Relaxed structures from a DFT study of these cases:
- MoCl5 adsorbed on a full inhibitor layer of butanal (bound by butanal → C4H7O* + ½ H2; 5.6 per nm²) on bare TiN(100)
- the reaction MoCl5 → MoCl4* + Cl* at a full inhibitor layer of butanal (bound by butanal → C4H7O* + ½ H2; 5.6 per nm²) on bare TiN(100)
- the reaction [C4H7O]* + MoCl5 → Cl* + [C4H7O]MoCl4* at a full inhibitor layer of butanal (bound by butanal → C4H7O* + ½ H2; 5.6 per nm²) on bare TiN(100)
- MoCl5 adsorbed on a full inhibitor layer of butanal (bound by butanal → C4H7O* + ½ H2; 5.6 per nm²), less one molecule per cell, on bare TiN(100)
- the reaction MoCl5 → MoCl4* + Cl* at a full inhibitor layer of butanal (bound by butanal → C4H7O* + ½ H2; 5.6 per nm²), less one molecule per cell, on bare TiN(100)
- the reaction [C4H7O]* + MoCl5 → Cl* + [C4H7O]MoCl4* at a full inhibitor layer of butanal (bound by butanal → C4H7O* + ½ H2; 5.6 per nm²), less one molecule per cell, on bare TiN(100)

They can include metastable forms and reference structures, such as a clean host or a free molecule. Learned potentials proposed many of the starting structures, and made any amorphous part.

A slab (C36Cl5H63MoN80O9Ti80, net moment 1.9 μB), relaxed in r2SCAN+rVV10 with the first 80 atoms held:
274
Lattice="13.3585 0 0 0 13.3585 0 0 0 27.5" pbc="T T F"
N 0 0 6
N 6.679 0 6
Ti 4.676 0.668 6
Ti 11.355 0.668 6
N 2.672 1.336 6
N 9.351 1.336 6
Ti 0.668 2.004 6
Ti 7.347 2.004 6
N 5.343 2.672 6
N 12.023 2.672 6
Ti 3.34 3.34 6
Ti 10.019 3.34 6
N 1.336 4.008 6
N 8.015 4.008 6
Ti 6.011 4.676 6
Ti 12.691 4.676 6
N 4.008 5.343 6
N 10.687 5.343 6
Ti 2.004 6.011 6
Ti 8.683 6.011 6
N 0 6.679 6
N 6.679 6.679 6
Ti 4.676 7.347 6
Ti 11.355 7.347 6
N 2.672 8.015 6
N 9.351 8.015 6
Ti 0.668 8.683 6
Ti 7.347 8.683 6
N 5.343 9.351 6
N 12.023 9.351 6
Ti 3.34 10.019 6
Ti 10.019 10.019 6
N 1.336 10.687 6
N 8.015 10.687 6
Ti 6.011 11.355 6
Ti 12.691 11.355 6
N 4.008 12.023 6
N 10.687 12.023 6
Ti 2.004 12.691 6
Ti 8.683 12.691 6
Ti 0 0 8.112
Ti 6.679 0 8.112
N 4.676 0.668 8.112
N 11.355 0.668 8.112
Ti 2.672 1.336 8.112
Ti 9.351 1.336 8.112
N 0.668 2.004 8.112
N 7.347 2.004 8.112
Ti 5.343 2.672 8.112
Ti 12.023 2.672 8.112
N 3.34 3.34 8.112
N 10.019 3.34 8.112
Ti 1.336 4.008 8.112
Ti 8.015 4.008 8.112
N 6.011 4.676 8.112
N 12.691 4.676 8.112
Ti 4.008 5.343 8.112
Ti 10.687 5.343 8.112
N 2.004 6.011 8.112
N 8.683 6.011 8.112
Ti 0 6.679 8.112
Ti 6.679 6.679 8.112
N 4.676 7.347 8.112
N 11.355 7.347 8.112
Ti 2.672 8.015 8.112
Ti 9.351 8.015 8.112
N 0.668 8.683 8.112
N 7.347 8.683 8.112
Ti 5.343 9.351 8.112
Ti 12.023 9.351 8.112
N 3.34 10.019 8.112
N 10.019 10.019 8.112
Ti 1.336 10.687 8.112
Ti 8.015 10.687 8.112
N 6.011 11.355 8.112
N 12.691 11.355 8.112
Ti 4.008 12.023 8.112
Ti 10.687 12.023 8.112
N 2.004 12.691 8.112
N 8.683 12.691 8.112
Ti 4.669 0.644 10.22
Ti 11.366 0.668 10.226
N 2.674 1.337 10.228
Ti 0.659 1.963 10.214
Ti 7.351 2.025 10.216
N 5.344 2.666 10.245
N 12.022 2.676 10.233
Ti 3.362 3.356 10.198
Ti 10.006 3.354 10.218
N 1.329 4.005 10.235
Ti 6.017 4.675 10.237
Ti 12.661 4.7 10.215
Ti 2.03 6.028 10.229
Ti 8.712 6.005 10.234
N 0.003 6.681 10.242
Ti 4.673 7.343 10.229
Ti 11.345 7.357 10.237
N 2.67 8.023 10.249
Ti 0.648 8.679 10.23
Ti 7.351 8.708 10.24
Ti 3.369 10.021 10.226
Ti 10.025 9.999 10.228
N 1.338 10.68 10.236
Ti 6.004 11.331 10.221
Ti 12.686 11.366 10.225
N 10.682 12.02 10.239
Ti 1.998 12.687 10.222
Ti 8.676 12.672 10.222
N 6.679 13.356 10.237
N 9.352 1.334 10.253
N 8.013 4.013 10.268
N 4.016 5.344 10.263
N 10.69 5.35 10.268
N 6.691 6.683 10.274
N 9.345 8.014 10.275
N 5.347 9.341 10.278
N 12.023 9.354 10.268
N 8.017 10.688 10.269
N 4.007 12.023 10.258
N 0 13.352 10.264
Ti 6.673 0.005 12.211
Ti 2.665 1.327 12.208
Ti 12.04 2.664 12.216
Ti 1.347 4.014 12.205
Ti 1.328 10.695 12.214
Ti 10.692 12.043 12.222
N 4.673 0.675 12.323
N 11.35 0.677 12.345
Ti 9.337 1.337 12.319
N 0.674 2.013 12.335
N 7.324 1.981 12.29
Ti 5.329 2.673 12.303
N 3.31 3.316 12.254
N 10.048 3.336 12.272
N 6.039 4.673 12.326
N 12.715 4.664 12.324
N 8.685 5.989 12.293
Ti 0.017 6.678 12.259
Ti 6.677 6.668 12.308
N 4.679 7.312 12.296
N 11.365 7.352 12.315
Ti 2.675 7.991 12.332
N 0.679 8.693 12.332
N 7.323 8.699 12.297
N 3.323 10.045 12.258
N 10.027 10.04 12.309
N 6.004 11.362 12.316
N 12.695 11.369 12.313
N 2.001 12.693 12.317
N 8.686 12.71 12.318
Ti 8.016 3.997 12.447
N 2.005 5.998 12.352
Ti 3.994 5.331 12.456
Ti 9.376 8.023 12.479
Ti 5.341 9.348 12.489
Ti -0.001 0.001 12.609
Ti 10.705 5.334 12.582
Ti 12.033 9.357 12.578
Ti 8.009 10.708 12.568
Ti 4.009 12.042 12.57
O 8.194 3.623 14.343
O 4.1 4.918 14.315
O 9.093 7.982 14.309
O 4.896 9.165 14.338
O 13.351 0.038 14.417
O 10.758 5.329 14.379
H 13.221 7.116 14.399
O 11.989 9.424 14.387
O 7.914 10.844 14.378
O 3.928 12.08 14.387
H 7.888 0.98 14.738
C 9.076 2.729 14.734
C 3.625 9.023 14.674
C 8.895 1.379 14.827
H 3.506 2.367 14.811
C 4.888 3.959 14.774
C 2.912 7.87 14.828
H 3.098 9.961 14.848
H 7.757 5.739 14.916
H 1.085 5.885 14.938
H 3.432 6.918 14.854
C 4.548 2.656 14.953
H 10.056 3.135 14.998
H 5.899 4.267 15.048
C 7.958 7.838 14.987
H 1.004 2.284 15.24
C 7.297 6.681 15.208
C 0.58 6.82 15.188
H 9.844 12.855 15.189
H 5.45 0.739 15.314
H 10.913 0.889 15.338
H 1.096 8.913 15.301
H 10.613 10.625 15.322
H 6.255 11.674 15.269
H 7.566 8.762 15.409
H 2.506 13.13 15.44
C 1.565 7.943 15.498
C 11.46 9.956 15.497
C 7.237 11.238 15.468
C 3.236 12.323 15.516
C 9.902 0.531 15.55
C 0.017 0.502 15.673
C 10.701 5.656 15.676
C 5.419 1.742 15.76
H 6.438 2.138 15.759
H 5.276 6.225 15.831
H 10.23 6.616 15.874
C 0.56 1.674 16.028
H 13.286 6.617 16.038
C 6.193 6.664 16.224
H 11.673 3.942 16.394
H 12.927 13.182 16.397
H 5.932 7.692 16.491
H 1.764 7.926 16.575
C 3.383 11.617 16.644
C 11.195 4.887 16.654
C 11.903 9.685 16.729
H 4.12 10.818 16.682
C 7.706 11.055 16.708
H 8.67 10.562 16.815
H 12.718 8.978 16.854
C 9.644 0.565 17.056
H 3.897 1.254 17.236
C 4.917 1.64 17.202
H 6.866 4.858 17.242
H 8.618 0.267 17.274
Cl 2.875 5.144 17.319
H 9.789 1.578 17.438
C 0.628 2.205 17.422
H 0.286 3.247 17.426
C 6.619 5.898 17.477
H 10.315 13.253 17.597
H 1.681 2.292 17.721
H 4.925 2.622 17.679
H 10.615 11.074 17.694
H 6.024 11.895 17.7
H 1.887 12.692 17.692
H 5.549 0.963 17.782
H 7.508 6.352 17.925
C 2.533 11.824 17.851
C 11.3 10.265 17.964
H 1.875 10.95 17.958
C 6.973 11.414 17.954
C 11.13 5.266 18.094
H 12.159 1.341 18.209
H 5.82 5.904 18.22
H 10.633 6.236 18.187
H 9.752 8.765 18.222
Cl 3.685 8.187 18.329
H 6.098 9.458 18.343
C 13.217 1.415 18.469
H 12.145 5.391 18.489
H 7.555 12.149 18.525
H 0.243 0.399 18.584
H 9.382 4.076 18.606
H 12.091 10.714 18.577
C 10.564 9.215 18.799
C 6.731 10.192 18.843
H 10.927 3.26 18.897
C 10.41 4.221 18.946
H 11.242 8.415 19.102
H 7.675 9.707 19.097
C 3.333 11.972 19.144
H 3.989 12.843 19.109
Mo 2.389 6.349 19.193
Cl 0.581 7.735 19.208
H 3.942 11.082 19.314
H 13.297 1.913 19.435
H 10.142 9.658 19.703
H 6.24 10.476 19.774
H 10.387 4.527 19.993
Cl 1.046 4.578 20.003
H 2.665 12.085 19.999
Cl 3.785 6.2 20.947

A slab (C36H63N80O9Ti80), relaxed in r2SCAN+rVV10 with the first 80 atoms held:
268
Lattice="13.3585 0 0 0 13.3585 0 0 0 27.5" pbc="T T F"
N 0 0 6
N 6.679 0 6
Ti 4.676 0.668 6
Ti 11.355 0.668 6
N 2.672 1.336 6
N 9.351 1.336 6
Ti 0.668 2.004 6
Ti 7.347 2.004 6
N 5.343 2.672 6
N 12.023 2.672 6
Ti 3.34 3.34 6
Ti 10.019 3.34 6
N 1.336 4.008 6
N 8.015 4.008 6
Ti 6.011 4.676 6
Ti 12.691 4.676 6
N 4.008 5.343 6
N 10.687 5.343 6
Ti 2.004 6.011 6
Ti 8.683 6.011 6
N 0 6.679 6
N 6.679 6.679 6
Ti 4.676 7.347 6
Ti 11.355 7.347 6
N 2.672 8.015 6
N 9.351 8.015 6
Ti 0.668 8.683 6
Ti 7.347 8.683 6
N 5.343 9.351 6
N 12.023 9.351 6
Ti 3.34 10.019 6
Ti 10.019 10.019 6
N 1.336 10.687 6
N 8.015 10.687 6
Ti 6.011 11.355 6
Ti 12.691 11.355 6
N 4.008 12.023 6
N 10.687 12.023 6
Ti 2.004 12.691 6
Ti 8.683 12.691 6
Ti 0 0 8.112
Ti 6.679 0 8.112
N 4.676 0.668 8.112
N 11.355 0.668 8.112
Ti 2.672 1.336 8.112
Ti 9.351 1.336 8.112
N 0.668 2.004 8.112
N 7.347 2.004 8.112
Ti 5.343 2.672 8.112
Ti 12.023 2.672 8.112
N 3.34 3.34 8.112
N 10.019 3.34 8.112
Ti 1.336 4.008 8.112
Ti 8.015 4.008 8.112
N 6.011 4.676 8.112
N 12.691 4.676 8.112
Ti 4.008 5.343 8.112
Ti 10.687 5.343 8.112
N 2.004 6.011 8.112
N 8.683 6.011 8.112
Ti 0 6.679 8.112
Ti 6.679 6.679 8.112
N 4.676 7.347 8.112
N 11.355 7.347 8.112
Ti 2.672 8.015 8.112
Ti 9.351 8.015 8.112
N 0.668 8.683 8.112
N 7.347 8.683 8.112
Ti 5.343 9.351 8.112
Ti 12.023 9.351 8.112
N 3.34 10.019 8.112
N 10.019 10.019 8.112
Ti 1.336 10.687 8.112
Ti 8.015 10.687 8.112
N 6.011 11.355 8.112
N 12.691 11.355 8.112
Ti 4.008 12.023 8.112
Ti 10.687 12.023 8.112
N 2.004 12.691 8.112
N 8.683 12.691 8.112
Ti 4.67 0.647 10.22
Ti 11.366 0.668 10.226
N 2.674 1.337 10.225
N 9.352 1.334 10.249
Ti 0.659 1.966 10.211
Ti 7.351 2.024 10.216
N 5.344 2.665 10.242
N 12.021 2.676 10.231
Ti 3.362 3.355 10.197
Ti 10.005 3.353 10.217
N 1.33 4.006 10.23
Ti 6.015 4.674 10.24
Ti 12.661 4.698 10.212
Ti 2.032 6.026 10.232
Ti 8.71 6.003 10.233
N 0.003 6.681 10.24
Ti 4.673 7.343 10.232
Ti 11.344 7.359 10.234
Ti 0.65 8.682 10.232
Ti 7.352 8.705 10.238
Ti 3.367 10.02 10.227
Ti 10.027 10 10.228
N 1.338 10.681 10.236
Ti 6.005 11.331 10.218
Ti 12.686 11.365 10.226
N 10.683 12.02 10.239
Ti 1.997 12.686 10.22
Ti 8.678 12.673 10.221
N 6.68 13.356 10.235
N 8.012 4.013 10.268
N 4.016 5.345 10.262
N 10.69 5.35 10.27
N 6.691 6.682 10.27
N 2.67 8.023 10.252
N 9.345 8.014 10.274
N 5.347 9.341 10.277
N 12.024 9.354 10.271
N 8.018 10.688 10.271
N 4.007 12.022 10.261
N -0.001 13.352 10.266
Ti 6.672 0.004 12.21
Ti 2.667 1.328 12.203
Ti 12.038 2.668 12.214
Ti 1.346 4.015 12.199
Ti 0.017 6.677 12.246
Ti 1.326 10.697 12.216
Ti 10.696 12.043 12.224
N 4.673 0.675 12.327
N 11.351 0.679 12.348
Ti 9.337 1.335 12.31
N 0.674 2.013 12.32
N 7.324 1.98 12.292
Ti 5.329 2.674 12.296
N 3.311 3.317 12.26
N 10.046 3.338 12.274
N 6.036 4.672 12.336
N 12.717 4.665 12.325
N 8.684 5.988 12.297
Ti 6.676 6.667 12.299
N 4.679 7.314 12.304
N 11.366 7.351 12.318
Ti 2.675 7.995 12.327
N 0.68 8.692 12.341
N 7.327 8.697 12.302
N 3.321 10.041 12.267
N 10.029 10.038 12.318
N 6.005 11.363 12.319
N 12.696 11.372 12.323
N 2 12.695 12.32
N 8.687 12.71 12.318
Ti 8.017 3.993 12.441
Ti 3.992 5.329 12.44
N 2.003 5.999 12.361
Ti 9.376 8.022 12.467
Ti 5.343 9.352 12.467
Ti 8.012 10.707 12.537
Ti 4.008 12.039 12.529
Ti 0.003 0.014 12.571
Ti 10.702 5.334 12.555
Ti 12.035 9.353 12.559
O 4.07 4.932 14.341
O 9.114 7.968 14.321
O 4.927 9.185 14.343
O 0.011 0.104 14.419
O 8.193 3.603 14.356
O 10.765 5.313 14.375
O 12.01 9.395 14.398
O 7.929 10.838 14.375
O 3.927 12.08 14.383
H 0.029 7.201 14.45
C 9.086 2.714 14.725
C 3.677 9.043 14.729
H 7.915 0.946 14.773
C 8.915 1.363 14.843
H 3.527 2.367 14.839
H 1.11 2.455 14.776
C 4.881 3.983 14.777
H 3.518 6.935 14.831
H 10.078 3.119 14.945
C 2.987 7.878 14.899
H 3.153 9.98 14.936
C 4.564 2.676 14.967
H 5.901 4.295 15.014
H 7.791 5.727 14.976
H 1.129 5.879 15.003
C 7.975 7.833 14.982
H 6.259 11.764 15.142
H 2.622 0.071 15.228
C 7.327 6.675 15.237
H 10.452 10.443 15.226
H 9.914 12.853 15.167
H 5.478 0.766 15.333
H 10.954 0.909 15.271
C 0.659 6.827 15.273
H 7.551 8.767 15.352
C 7.192 11.257 15.405
C 3.209 12.525 15.414
C 9.961 0.53 15.528
C 0.066 0.821 15.539
C 11.377 9.904 15.454
H 1.237 8.874 15.639
C 0.648 2.026 15.664
H 6.489 2.171 15.692
C 10.756 5.685 15.651
C 1.692 7.878 15.671
C 5.471 1.78 15.753
H 5.288 6.236 15.786
H 10.428 6.711 15.821
H 13.307 6.636 16.079
C 6.188 6.677 16.215
H 12.966 0.326 16.396
H 11.459 3.873 16.437
H 5.93 7.713 16.452
C 3.159 11.928 16.613
H 0.438 3.844 16.732
C 11.129 4.886 16.66
H 1.947 7.693 16.724
C 11.8 9.76 16.717
C 7.527 11.019 16.679
H 3.747 11.028 16.778
C 0.765 2.815 16.93
H 12.695 9.173 16.906
H 8.432 10.447 16.868
C 9.779 0.547 17.046
C 5.043 1.715 17.22
H 1.829 2.907 17.191
H 8.808 0.131 17.323
H 4.015 1.357 17.31
H 6.845 4.889 17.263
H 9.823 1.574 17.415
H 1.976 0.082 17.505
C 6.559 5.92 17.491
H 10.326 11.05 17.529
H 5.854 12.023 17.52
H 10.555 13.323 17.549
H 5.1 2.707 17.674
C 2.311 12.427 17.738
H 5.686 1.038 17.787
H 1.4 11.817 17.812
H 12.29 2.161 17.89
C 11.072 10.336 17.886
C 6.691 11.4 17.852
H 7.411 6.392 17.988
H 5.484 9.599 17.961
C 13.353 2.264 18.121
C 11.106 5.319 18.087
H 10.809 6.37 18.135
H 5.724 5.891 18.195
H 9.673 8.699 18.157
H 0.36 1.282 18.425
H 12.118 5.261 18.511
H 11.768 10.907 18.512
H 9.146 4.516 18.561
C 6.164 10.171 18.597
H 7.278 12.009 18.552
C 10.391 9.272 18.75
C 10.165 4.474 18.95
H 6.985 9.507 18.878
H 0.088 2.931 18.98
H 10.477 3.428 18.958
C 3.025 12.396 19.087
H 3.925 13.012 19.074
H 11.122 8.569 19.154
H 3.326 11.377 19.34
H 5.632 10.454 19.507
H 9.86 9.725 19.591
H 2.376 12.759 19.885
H 10.155 4.826 19.984

A slab (C36H63N80O9Ti80), relaxed in r2SCAN+rVV10 with the first 80 atoms held:
268
Lattice="13.3585 0 0 0 13.3585 0 0 0 27.5" pbc="T T F"
N 0 0 6
N 6.679 0 6
Ti 4.676 0.668 6
Ti 11.355 0.668 6
N 2.672 1.336 6
N 9.351 1.336 6
Ti 0.668 2.004 6
Ti 7.347 2.004 6
N 5.343 2.672 6
N 12.023 2.672 6
Ti 3.34 3.34 6
Ti 10.019 3.34 6
N 1.336 4.008 6
N 8.015 4.008 6
Ti 6.011 4.676 6
Ti 12.691 4.676 6
N 4.008 5.343 6
N 10.687 5.343 6
Ti 2.004 6.011 6
Ti 8.683 6.011 6
N 0 6.679 6
N 6.679 6.679 6
Ti 4.676 7.347 6
Ti 11.355 7.347 6
N 2.672 8.015 6
N 9.351 8.015 6
Ti 0.668 8.683 6
Ti 7.347 8.683 6
N 5.343 9.351 6
N 12.023 9.351 6
Ti 3.34 10.019 6
Ti 10.019 10.019 6
N 1.336 10.687 6
N 8.015 10.687 6
Ti 6.011 11.355 6
Ti 12.691 11.355 6
N 4.008 12.023 6
N 10.687 12.023 6
Ti 2.004 12.691 6
Ti 8.683 12.691 6
Ti 0 0 8.112
Ti 6.679 0 8.112
N 4.676 0.668 8.112
N 11.355 0.668 8.112
Ti 2.672 1.336 8.112
Ti 9.351 1.336 8.112
N 0.668 2.004 8.112
N 7.347 2.004 8.112
Ti 5.343 2.672 8.112
Ti 12.023 2.672 8.112
N 3.34 3.34 8.112
N 10.019 3.34 8.112
Ti 1.336 4.008 8.112
Ti 8.015 4.008 8.112
N 6.011 4.676 8.112
N 12.691 4.676 8.112
Ti 4.008 5.343 8.112
Ti 10.687 5.343 8.112
N 2.004 6.011 8.112
N 8.683 6.011 8.112
Ti 0 6.679 8.112
Ti 6.679 6.679 8.112
N 4.676 7.347 8.112
N 11.355 7.347 8.112
Ti 2.672 8.015 8.112
Ti 9.351 8.015 8.112
N 0.668 8.683 8.112
N 7.347 8.683 8.112
Ti 5.343 9.351 8.112
Ti 12.023 9.351 8.112
N 3.34 10.019 8.112
N 10.019 10.019 8.112
Ti 1.336 10.687 8.112
Ti 8.015 10.687 8.112
N 6.011 11.355 8.112
N 12.691 11.355 8.112
Ti 4.008 12.023 8.112
Ti 10.687 12.023 8.112
N 2.004 12.691 8.112
N 8.683 12.691 8.112
Ti 4.678 0.642 10.225
Ti 11.37 0.667 10.224
N 2.675 1.333 10.224
N 9.354 1.334 10.249
Ti 0.659 1.97 10.213
Ti 7.349 2.018 10.221
N 5.344 2.661 10.238
N 12.02 2.676 10.23
Ti 3.362 3.353 10.199
Ti 10.005 3.361 10.205
N 1.33 4.005 10.234
Ti 6.014 4.666 10.231
Ti 12.664 4.693 10.209
Ti 2.035 6.02 10.233
Ti 8.71 6.013 10.223
N 0.001 6.682 10.245
Ti 4.668 7.342 10.229
Ti 11.335 7.366 10.229
Ti 0.653 8.684 10.231
Ti 7.359 8.717 10.235
Ti 3.368 10.019 10.227
Ti 10.019 10.001 10.232
N 1.337 10.678 10.238
Ti 6.008 11.339 10.23
Ti 12.683 11.36 10.23
N 10.679 12.022 10.243
Ti 1.993 12.68 10.219
Ti 8.665 12.669 10.233
N 6.68 13.356 10.241
N 8.013 4.013 10.258
N 4.016 5.342 10.262
N 10.691 5.353 10.264
N 6.688 6.686 10.256
N 2.67 8.021 10.255
N 9.343 8.017 10.273
N 5.349 9.342 10.276
N 12.022 9.355 10.273
N 8.015 10.691 10.277
N 4.006 12.019 10.264
N 13.357 13.351 10.266
Ti 6.66 0.007 12.247
Ti 2.671 1.325 12.198
Ti 12.035 2.672 12.214
Ti 1.343 4.011 12.209
Ti 0.014 6.679 12.231
Ti 1.322 10.685 12.218
Ti 10.688 12.042 12.226
N 4.662 0.671 12.317
N 11.352 0.677 12.344
Ti 9.362 1.357 12.276
N 0.673 2.014 12.335
N 7.339 1.993 12.293
Ti 5.344 2.68 12.296
N 3.314 3.309 12.267
N 10.038 3.343 12.272
N 6.038 4.674 12.321
N 12.717 4.668 12.317
N 8.684 5.999 12.28
Ti 6.671 6.666 12.256
N 4.683 7.31 12.292
N 11.372 7.359 12.315
Ti 2.688 7.992 12.324
N 7.332 8.688 12.322
N 3.32 10.027 12.277
N 10.013 10.039 12.302
N 6 11.36 12.322
N 12.691 11.367 12.34
N 1.997 12.689 12.306
N 8.69 12.715 12.341
Ti 8.021 3.995 12.442
Ti 3.991 5.314 12.435
N 1.999 5.997 12.379
N 0.676 8.681 12.357
Ti -0.001 0.016 12.546
Ti 10.69 5.33 12.507
Ti 9.353 8.02 12.517
Ti 5.354 9.352 12.467
Ti 3.984 12.019 12.531
Ti 12.025 9.348 12.554
Ti 8.017 10.71 12.592
H 6.91 0.886 14.305
O 8.191 3.796 14.336
O 4.115 4.905 14.342
O 10.834 5.349 14.335
O 9.185 7.97 14.346
O 4.988 9.183 14.339
O 0.08 0.149 14.418
H 8.722 1.152 14.443
O 11.927 9.472 14.391
O 7.968 10.823 14.412
O 3.869 12.036 14.37
H 7.477 5.988 14.568
H 3.786 2.245 14.746
H 3.687 6.899 14.678
C 4.967 4.007 14.787
C 3.771 8.992 14.815
H 1.191 1.816 14.875
C 4.773 2.666 14.932
C 3.125 7.798 14.89
H 5.514 13.258 14.856
C 9.391 1.835 14.97
H 1.096 7.093 15.001
C 9.074 3.149 15.058
H 5.946 4.389 15.082
H 11.976 11.401 15.097
C 6.292 0.593 15.163
H 3.281 9.896 15.172
C 0.557 1.032 15.298
C 7.369 6.785 15.304
C 8.273 7.778 15.293
C 11.419 5.895 15.397
H 1.009 9.607 15.384
C 11.736 10.363 15.362
H 2.122 12.38 15.387
H 11.333 6.983 15.455
C 3.198 12.236 15.504
H 10.631 0.202 15.556
C 1.833 7.613 15.632
H 6.351 10.431 15.585
C 7.374 10.804 15.604
H 11.363 1.76 15.801
C 5.725 1.863 15.778
H 9.612 3.773 15.778
H 6.954 0.074 15.857
C 10.414 1.224 15.885
H 5.373 6.426 15.923
H 6.552 2.511 16.085
H 8.311 8.521 16.087
H 12.102 4.097 16.224
C 1.222 8.887 16.181
H 1.38 3.621 16.291
C 12.055 5.181 16.337
C 6.354 6.575 16.386
H 2.02 6.911 16.455
C 0.29 1.001 16.609
C 11.357 10.047 16.606
H 5.194 1.578 16.696
H 0.276 8.687 16.677
C 7.965 11.186 16.743
H 8.987 11.552 16.701
C 3.776 12.255 16.713
H 2.681 2.524 16.757
H 11.153 9.004 16.84
H 4.851 12.101 16.776
H 6.573 5.628 16.901
H 5.969 8.628 16.916
H 1.891 9.372 16.895
H 13.003 0.203 16.97
C 1.775 3.018 17.113
C 9.967 1.222 17.346
H 11.331 12.051 17.302
C 6.24 7.694 17.408
H 9.038 0.662 17.462
H 12.545 6.867 17.531
C 0.759 2.002 17.614
H 0.362 5.567 17.611
C 12.646 5.778 17.57
H 9.784 2.242 17.691
C 11.335 11.04 17.721
H 1.96 12.587 17.752
H 2.06 3.702 17.914
H 7.176 7.857 17.946
H 6.281 10.675 17.926
H 10.72 0.777 18.002
H 13.24 2.53 18.016
C 3.024 12.479 17.981
H 5.469 7.459 18.144
H 0.11 11.049 18.119
C 7.289 11.074 18.071
H 10.413 10.943 18.305
H 6.7 13.161 18.29
H 3.338 0.072 18.433
H 1.178 1.469 18.476
H 2.898 10.404 18.614
H 7.814 10.332 18.688
C 12.535 10.881 18.66
C 11.993 5.243 18.846
H 12.076 4.154 18.898
H 10.931 5.492 18.872
C 7.219 12.384 18.857
C 3.236 11.365 19.006
H 12.575 9.87 19.075
H 8.219 12.755 19.089
H 4.293 11.265 19.259
H 12.484 11.586 19.494
H 12.469 5.655 19.739
H 6.691 12.244 19.803
H 2.686 11.567 19.928
